Relaxed structures from a DFT study of cyclo[CH2CH2CH2CH2CH] adsorbed on Si-terminated PtSi(011) (axes b < a < c)

They can include metastable forms and reference structures, such as a clean host or a free molecule. Learned potentials proposed many of the starting structures, and made any amorphous part.

A slab (C5H9Pt48Si48), relaxed in rev-vdW-DF2 with the first 48 atoms held:
110
Lattice="13.2958 0 0 -5.9615 11.8844 0 0 0 25" pbc="T T F"
Si 6.135 1.099 6
Si 12.101 1.52 6
Si 1.321 4.07 6
Si 7.286 4.491 6
Si -3.494 7.041 6
Si 2.472 7.462 6
Si 4.988 10.012 6
Si -2.342 10.433 6
Pt 3.877 0.831 6.859
Pt 8.06 2.352 6.859
Pt -0.938 3.802 6.859
Pt 3.245 5.323 6.859
Pt 7.544 6.773 6.859
Pt -1.569 8.294 6.859
Pt 2.729 9.744 6.859
Pt 6.912 11.265 6.859
Pt 10.164 0.376 7.21
Pt 1.167 1.826 7.21
Pt 5.35 3.347 7.21
Pt 9.648 4.797 7.21
Pt 0.535 6.318 7.21
Pt 4.834 7.768 7.21
Pt -4.279 9.289 7.21
Pt 0.019 10.739 7.21
Si 7.906 0.108 8.069
Si 10.422 2.658 8.069
Si 3.091 3.079 8.069
Si 5.607 5.629 8.069
Si -1.723 6.051 8.069
Si 0.793 8.601 8.069
Si 6.758 9.022 8.069
Si -4.021 11.572 8.069
Si 4.608 0.151 9.099
Si 7.124 2.701 9.099
Si -0.206 3.122 9.099
Si 2.31 5.672 9.099
Si 8.275 6.093 9.099
Si -2.505 8.643 9.099
Si 3.461 9.065 9.099
Si 5.977 11.615 9.099
Pt 0.567 0.984 9.958
Pt 4.866 2.433 9.958
Pt 9.049 3.955 9.958
Pt 0.051 5.405 9.958
Pt 4.234 6.926 9.958
Pt 8.533 8.376 9.958
Pt -0.58 9.897 9.958
Pt 3.719 11.347 9.958
Pt 6.954 0.471 10.267
Pt 11.175 1.968 10.263
Pt 2.138 3.444 10.264
Pt 6.361 4.94 10.265
Pt -2.674 6.414 10.258
Pt 1.549 7.911 10.264
Pt 5.796 9.39 10.268
Pt -3.265 10.884 10.265
Si 2.845 1.303 11.123
Si 8.945 1.637 11.12
Si -1.968 4.271 11.116
Si 4.127 4.612 11.119
Si 6.508 7.244 11.103
Si -0.684 7.581 11.12
Si 1.7 10.212 11.121
Si 7.792 10.562 11.111
Si -0.427 1.227 12.286
Si 5.536 1.635 12.291
Si 8.052 4.184 12.281
Si 0.718 4.617 12.289
Si 3.243 7.16 12.292
Si 9.204 7.583 12.296
Si -1.58 10.136 12.285
Si 4.404 10.541 12.285
Pt 10.544 0.97 13.039
Pt 5.728 3.944 13.033
Pt 10.026 5.398 13.038
Pt 0.913 6.928 13.044
Pt -3.917 9.888 13.036
Pt 0.407 11.333 13.046
Pt 1.549 2.431 13.051
Pt 5.225 8.354 13.092
Pt 3.577 0.418 13.198
Pt 7.841 1.893 13.201
Pt -1.239 3.395 13.195
Pt 3.02 4.862 13.201
Pt 7.241 6.372 13.184
Pt -1.789 7.843 13.204
Pt 2.45 9.338 13.199
Pt 6.696 10.824 13.206
Si 1.293 0.172 14.15
Si 4.954 6.096 14.134
Si 3.819 2.712 14.173
Si 9.782 3.131 14.161
Si -0.997 5.684 14.164
Si 7.485 8.68 14.156
Si 0.16 9.084 14.156
Si 2.68 11.628 14.167
H 8.029 5.82 15.663
H -3.548 7.578 15.754
C 7.777 8.577 16.04
H 5.614 8.098 16.195
H 8.018 9.625 16.29
C 8.91 7.621 16.469
C 8.202 6.28 16.657
C 6.525 8.08 16.817
H 6.066 5.925 17.044
H 8.788 5.556 17.242
C 6.858 6.645 17.306
H -3.972 7.969 17.432
H 6.324 8.753 17.664
H 6.951 6.632 18.402

A slab (C5H9Pt48Si48), relaxed in rev-vdW-DF2 with the first 48 atoms held:
110
Lattice="13.2958 0 0 -5.9615 11.8844 0 0 0 25" pbc="T T F"
Si 6.135 1.099 6
Si 12.101 1.52 6
Si 1.321 4.07 6
Si 7.286 4.491 6
Si -3.494 7.041 6
Si 2.472 7.462 6
Si 4.988 10.012 6
Si -2.342 10.433 6
Pt 3.877 0.831 6.859
Pt 8.06 2.352 6.859
Pt -0.938 3.802 6.859
Pt 3.245 5.323 6.859
Pt 7.544 6.773 6.859
Pt -1.569 8.294 6.859
Pt 2.729 9.744 6.859
Pt 6.912 11.265 6.859
Pt 10.164 0.376 7.21
Pt 1.167 1.826 7.21
Pt 5.35 3.347 7.21
Pt 9.648 4.797 7.21
Pt 0.535 6.318 7.21
Pt 4.834 7.768 7.21
Pt -4.279 9.289 7.21
Pt 0.019 10.739 7.21
Si 7.906 0.108 8.069
Si 10.422 2.658 8.069
Si 3.091 3.079 8.069
Si 5.607 5.629 8.069
Si -1.723 6.051 8.069
Si 0.793 8.601 8.069
Si 6.758 9.022 8.069
Si -4.021 11.572 8.069
Si 4.608 0.151 9.099
Si 7.124 2.701 9.099
Si -0.206 3.122 9.099
Si 2.31 5.672 9.099
Si 8.275 6.093 9.099
Si -2.505 8.643 9.099
Si 3.461 9.065 9.099
Si 5.977 11.615 9.099
Pt 0.567 0.984 9.958
Pt 4.866 2.433 9.958
Pt 9.049 3.955 9.958
Pt 0.051 5.405 9.958
Pt 4.234 6.926 9.958
Pt 8.533 8.376 9.958
Pt -0.58 9.897 9.958
Pt 3.719 11.347 9.958
Pt 6.955 0.471 10.268
Pt 11.175 1.967 10.264
Pt 2.139 3.444 10.264
Pt 6.361 4.941 10.266
Pt -2.673 6.414 10.259
Pt 1.55 7.911 10.263
Pt 5.795 9.393 10.268
Pt -3.266 10.882 10.27
Si 2.848 1.303 11.12
Si 8.946 1.636 11.12
Si -1.967 4.27 11.116
Si 4.128 4.612 11.123
Si 6.503 7.248 11.098
Si -0.681 7.581 11.119
Si 1.701 10.211 11.121
Si 7.792 10.56 11.112
Si -0.429 1.229 12.282
Si 5.539 1.633 12.289
Si 8.054 4.179 12.28
Si 0.722 4.62 12.29
Si 3.249 7.16 12.297
Si 9.201 7.581 12.292
Si -1.58 10.134 12.288
Si 4.406 10.542 12.288
Pt 10.546 0.969 13.043
Pt 1.551 2.436 13.047
Pt 5.728 3.94 13.036
Pt 10.025 5.394 13.037
Pt 0.917 6.929 13.043
Pt 0.409 11.331 13.047
Pt 5.228 8.356 13.097
Pt -3.917 9.88 13.054
Pt 3.581 0.417 13.195
Pt 7.844 1.891 13.202
Pt -1.238 3.396 13.195
Pt 3.027 4.867 13.207
Pt 7.238 6.362 13.163
Pt -1.788 7.842 13.201
Pt 2.452 9.338 13.198
Pt 6.701 10.822 13.209
Si 1.297 0.181 14.121
Si 3.822 2.713 14.172
Si 9.783 3.133 14.162
Si -0.992 5.685 14.164
Si 4.969 6.1 14.154
Si 7.479 8.667 14.161
Si 0.16 9.082 14.159
Si 2.681 11.625 14.167
H 9.538 7.213 15.462
C 7.748 8.382 16.026
C 8.893 7.367 16.341
H 6.771 7.979 16.348
H -3.101 9.787 16.288
H 7.865 10.601 16.299
H 8.495 6.377 16.609
C 8.097 9.664 16.832
C -3.712 9.518 17.169
H -2.527 7.672 17.454
C -3.571 8.021 17.457
H 7.499 9.679 17.759
H -3.398 10.161 18.004
H 9.296 7.789 18.446

A slab (C5H9Pt48Si48), relaxed in rev-vdW-DF2 with the first 48 atoms held:
110
Lattice="13.2958 0 0 -5.9615 11.8844 0 0 0 25" pbc="T T F"
Si 6.135 1.099 6
Si 12.101 1.52 6
Si 1.321 4.07 6
Si 7.286 4.491 6
Si -3.494 7.041 6
Si 2.472 7.462 6
Si 4.988 10.012 6
Si -2.342 10.433 6
Pt 3.877 0.831 6.859
Pt 8.06 2.352 6.859
Pt -0.938 3.802 6.859
Pt 3.245 5.323 6.859
Pt 7.544 6.773 6.859
Pt -1.569 8.294 6.859
Pt 2.729 9.744 6.859
Pt 6.912 11.265 6.859
Pt 10.164 0.376 7.21
Pt 1.167 1.826 7.21
Pt 5.35 3.347 7.21
Pt 9.648 4.797 7.21
Pt 0.535 6.318 7.21
Pt 4.834 7.768 7.21
Pt -4.279 9.289 7.21
Pt 0.019 10.739 7.21
Si 7.906 0.108 8.069
Si 10.422 2.658 8.069
Si 3.091 3.079 8.069
Si 5.607 5.629 8.069
Si -1.723 6.051 8.069
Si 0.793 8.601 8.069
Si 6.758 9.022 8.069
Si -4.021 11.572 8.069
Si 4.608 0.151 9.099
Si 7.124 2.701 9.099
Si -0.206 3.122 9.099
Si 2.31 5.672 9.099
Si 8.275 6.093 9.099
Si -2.505 8.643 9.099
Si 3.461 9.065 9.099
Si 5.977 11.615 9.099
Pt 0.567 0.984 9.958
Pt 4.866 2.433 9.958
Pt 9.049 3.955 9.958
Pt 0.051 5.405 9.958
Pt 4.234 6.926 9.958
Pt 8.533 8.376 9.958
Pt -0.58 9.897 9.958
Pt 3.719 11.347 9.958
Pt 6.951 0.474 10.265
Pt 11.172 1.972 10.268
Pt 2.137 3.445 10.265
Pt 6.37 4.933 10.27
Pt -2.678 6.415 10.265
Pt 1.544 7.913 10.263
Pt 5.804 9.388 10.266
Pt -3.269 10.882 10.262
Si 2.844 1.3 11.118
Si 8.938 1.643 11.123
Si -1.976 4.274 11.121
Si 4.134 4.609 11.095
Si 6.52 7.243 11.111
Si -0.686 7.582 11.12
Si 1.695 10.215 11.124
Si 7.794 10.559 11.117
Si -0.454 1.229 12.289
Si 5.519 1.654 12.291
Si 8.018 4.209 12.29
Si 0.695 4.622 12.282
Si 3.221 7.171 12.296
Si 9.202 7.595 12.281
Si -1.579 10.141 12.289
Si 4.377 10.562 12.287
Pt 10.515 0.993 13.048
Pt 1.523 2.433 13.031
Pt 10.004 5.404 13.043
Pt 5.201 8.358 13.038
Pt -3.905 9.906 13.045
Pt 0.395 11.352 13.045
Pt 5.693 3.964 13.105
Pt 0.904 6.925 13.058
Pt 3.564 0.425 13.201
Pt 7.817 1.925 13.2
Pt -1.257 3.405 13.205
Pt 3.013 4.872 13.162
Pt 7.241 6.387 13.214
Pt -1.796 7.843 13.197
Pt 2.425 9.346 13.21
Pt 6.674 10.817 13.191
Si 3.792 2.712 14.116
Si 7.489 8.671 14.115
Si 1.283 0.174 14.17
Si 9.759 3.155 14.176
Si -1.015 5.691 14.166
Si 4.962 6.123 14.16
Si 0.143 9.087 14.17
Si 2.657 11.647 14.157
C 4.582 6.336 16.029
H 3.616 6.869 16.051
H 6.41 4.023 16.285
H 4.007 4.194 16.282
H 7.534 6.048 16.307
H 6.082 7.973 16.252
C 4.537 5.006 16.805
C 5.684 7.097 16.792
C 6.015 4.671 17.086
C 6.758 6.034 17.091
H 3.991 5.18 17.749
H 5.245 7.482 17.729
H 6.133 4.121 18.03
H 7.268 6.232 18.044

A slab (C5H9Pt48Si48), relaxed in rev-vdW-DF2 with the first 48 atoms held:
110
Lattice="13.2958 0 0 -5.9615 11.8844 0 0 0 25" pbc="T T F"
Si 6.135 1.099 6
Si 12.101 1.52 6
Si 1.321 4.07 6
Si 7.286 4.491 6
Si -3.494 7.041 6
Si 2.472 7.462 6
Si 4.988 10.012 6
Si -2.342 10.433 6
Pt 3.877 0.831 6.859
Pt 8.06 2.352 6.859
Pt -0.938 3.802 6.859
Pt 3.245 5.323 6.859
Pt 7.544 6.773 6.859
Pt -1.569 8.294 6.859
Pt 2.729 9.744 6.859
Pt 6.912 11.265 6.859
Pt 10.164 0.376 7.21
Pt 1.167 1.826 7.21
Pt 5.35 3.347 7.21
Pt 9.648 4.797 7.21
Pt 0.535 6.318 7.21
Pt 4.834 7.768 7.21
Pt -4.279 9.289 7.21
Pt 0.019 10.739 7.21
Si 7.906 0.108 8.069
Si 10.422 2.658 8.069
Si 3.091 3.079 8.069
Si 5.607 5.629 8.069
Si -1.723 6.051 8.069
Si 0.793 8.601 8.069
Si 6.758 9.022 8.069
Si -4.021 11.572 8.069
Si 4.608 0.151 9.099
Si 7.124 2.701 9.099
Si -0.206 3.122 9.099
Si 2.31 5.672 9.099
Si 8.275 6.093 9.099
Si -2.505 8.643 9.099
Si 3.461 9.065 9.099
Si 5.977 11.615 9.099
Pt 0.567 0.984 9.958
Pt 4.866 2.433 9.958
Pt 9.049 3.955 9.958
Pt 0.051 5.405 9.958
Pt 4.234 6.926 9.958
Pt 8.533 8.376 9.958
Pt -0.58 9.897 9.958
Pt 3.719 11.347 9.958
Pt 6.952 0.472 10.263
Pt 11.176 1.97 10.266
Pt 2.141 3.442 10.26
Pt 6.364 4.94 10.264
Pt -2.686 6.419 10.271
Pt 1.549 7.913 10.263
Pt 5.808 9.385 10.268
Pt -3.267 10.881 10.263
Si 2.846 1.299 11.117
Si 8.942 1.64 11.118
Si -1.975 4.275 11.102
Si 4.133 4.609 11.118
Si 6.516 7.24 11.121
Si -0.691 7.592 11.111
Si 1.698 10.216 11.122
Si 7.8 10.55 11.12
Si -0.425 1.211 12.282
Si 5.533 1.647 12.29
Si 8.062 4.191 12.293
Si 0.725 4.611 12.29
Si 3.236 7.166 12.285
Si 9.222 7.569 12.288
Si -1.573 10.14 12.287
Si 4.391 10.548 12.29
Pt 10.545 0.972 13.032
Pt 1.546 2.427 13.046
Pt 5.73 3.957 13.046
Pt 0.896 6.92 13.028
Pt 5.224 8.362 13.045
Pt -3.899 9.882 13.04
Pt 10.047 5.382 13.108
Pt 0.402 11.346 13.051
Pt 3.576 0.424 13.195
Pt 7.836 1.892 13.201
Pt -1.233 3.398 13.176
Pt 3.027 4.872 13.199
Pt 7.269 6.367 13.199
Pt -1.784 7.853 13.209
Pt 2.431 9.332 13.197
Pt 6.696 10.806 13.203
Si 9.773 3.124 14.125
Si 1.301 0.163 14.166
Si 3.819 2.712 14.168
Si -0.988 5.704 14.161
Si 4.978 6.113 14.155
Si 7.497 8.656 14.167
Si 0.149 9.086 14.152
Si 2.672 11.624 14.171
H 1.42 4.95 15.464
H -0.758 2.808 15.883
C -0.63 5.581 16.036
H 10.751 4.475 16.33
C 0.823 5.117 16.376
H -0.8 6.623 16.36
C -1.553 4.604 16.796
H 1.452 3.066 16.896
C -0.74 3.311 16.869
H 1.356 5.894 16.944
C 0.68 3.801 17.173
H -1.128 2.594 17.608
H -1.732 4.994 17.814
H 0.784 3.994 18.253

A slab (C5H9Pt48Si48), relaxed in rev-vdW-DF2 with the first 48 atoms held:
110
Lattice="13.2958 0 0 -5.9615 11.8844 0 0 0 25" pbc="T T F"
Si 6.135 1.099 6
Si 12.101 1.52 6
Si 1.321 4.07 6
Si 7.286 4.491 6
Si -3.494 7.041 6
Si 2.472 7.462 6
Si 4.988 10.012 6
Si -2.342 10.433 6
Pt 3.877 0.831 6.859
Pt 8.06 2.352 6.859
Pt -0.938 3.802 6.859
Pt 3.245 5.323 6.859
Pt 7.544 6.773 6.859
Pt -1.569 8.294 6.859
Pt 2.729 9.744 6.859
Pt 6.912 11.265 6.859
Pt 10.164 0.376 7.21
Pt 1.167 1.826 7.21
Pt 5.35 3.347 7.21
Pt 9.648 4.797 7.21
Pt 0.535 6.318 7.21
Pt 4.834 7.768 7.21
Pt -4.279 9.289 7.21
Pt 0.019 10.739 7.21
Si 7.906 0.108 8.069
Si 10.422 2.658 8.069
Si 3.091 3.079 8.069
Si 5.607 5.629 8.069
Si -1.723 6.051 8.069
Si 0.793 8.601 8.069
Si 6.758 9.022 8.069
Si -4.021 11.572 8.069
Si 4.608 0.151 9.099
Si 7.124 2.701 9.099
Si -0.206 3.122 9.099
Si 2.31 5.672 9.099
Si 8.275 6.093 9.099
Si -2.505 8.643 9.099
Si 3.461 9.065 9.099
Si 5.977 11.615 9.099
Pt 0.567 0.984 9.958
Pt 4.866 2.433 9.958
Pt 9.049 3.955 9.958
Pt 0.051 5.405 9.958
Pt 4.234 6.926 9.958
Pt 8.533 8.376 9.958
Pt -0.58 9.897 9.958
Pt 3.719 11.347 9.958
Pt 6.941 0.478 10.27
Pt 11.177 1.969 10.265
Pt 2.141 3.443 10.268
Pt 6.361 4.939 10.265
Pt -2.676 6.414 10.262
Pt 1.547 7.911 10.265
Pt 5.807 9.385 10.263
Pt -3.267 10.883 10.265
Si 2.849 1.298 11.123
Si 8.938 1.648 11.111
Si -1.965 4.274 11.117
Si 4.133 4.606 11.121
Si 6.511 7.243 11.12
Si -0.687 7.582 11.118
Si 1.692 10.218 11.095
Si 7.798 10.552 11.124
Si -0.429 1.22 12.287
Si 5.556 1.627 12.29
Si 8.052 4.203 12.281
Si 0.729 4.603 12.289
Si 3.246 7.151 12.282
Si 9.199 7.593 12.289
Si -1.569 10.132 12.291
Si 4.392 10.551 12.296
Pt 10.527 0.969 13.037
Pt 1.561 2.417 13.048
Pt 5.734 3.937 13.044
Pt 10.032 5.409 13.045
Pt 0.919 6.909 13.031
Pt -3.899 9.9 13.045
Pt 5.211 8.37 13.058
Pt 0.417 11.324 13.104
Pt 3.604 0.423 13.2
Pt 7.851 1.909 13.214
Pt -1.231 3.388 13.19
Pt 3.034 4.86 13.205
Pt 7.242 6.369 13.197
Pt -1.791 7.834 13.202
Pt 2.43 9.335 13.162
Pt 6.693 10.815 13.21
Si 9.781 3.155 14.115
Si 0.151 9.063 14.117
Si 1.311 0.17 14.157
Si 3.833 2.71 14.176
Si -0.992 5.682 14.17
Si 4.969 6.102 14.166
Si 7.485 8.659 14.17
Si 2.674 11.639 14.16
H 3.908 10.716 16.049
C 3.031 11.386 16.028
H 9.885 1.535 16.236
H 6.148 0.252 16.291
H 7.543 2.1 16.334
H 1.3 10 16.29
C 9.252 0.819 16.786
C 1.834 10.812 16.81
C 6.897 0.146 17.093
C 7.849 1.373 17.105
H 9.793 0.574 17.716
H 2.217 10.382 17.753
H 6.344 0.032 18.035
H 7.836 1.907 18.065
